Relaxed crystal structures

MgRuRhBi (F-43m), relaxed in r2SCAN:
{"group": "F-43m", "cell": {"a": 6.424}, "sites": [["Mg", "4a", 0, 0, 0], ["Bi", "4b", 0.5, 0.5, 0.5], ["Rh", "4c", 0.25, 0.25, 0.25], ["Ru", "4d", 0.75, 0.75, 0.75]]}

Mg2Rh2IrBi (P-3m1), relaxed in r2SCAN:
{"group": "P-3m1", "cell": {"a": 4.484, "c": 5.525}, "sites": [["Bi", "1a", 0, 0, 0], ["Mg", "2d", "1/3", "2/3", 0.3508], ["Rh", "2d", "1/3", "2/3", 0.8319], ["Ir", "1b", 0, 0, 0.5]]}

Mg2Rh3Bi (Immm), relaxed in r2SCAN:
{"group": "Immm", "cell": {"a": 4.459, "b": 13.398, "c": 6.424}, "sites": [["Mg", "2a", 0, 0, 0], ["Bi", "4g", 0, 0.333, 0], ["Mg", "2c", 0.5, 0.5, 0], ["Mg", "4h", 0, 0.3396, 0.5], ["Rh", "4j", 0.5, 0, 0.25], ["Rh", "8l", 0, 0.1664, 0.2491]]}

Mg3Rh3PtBi (R-3m), relaxed in r2SCAN:
{"group": "R-3m", "cell": {"a": 8.897, "c": 5.578}, "sites": [["Bi", "3a", 0, 0, 0], ["Pt", "3b", 0, 0, 0.5], ["Mg", "9e", 0.5, 0, 0], ["Rh", "9d", 0.5, 0, 0.5]]}
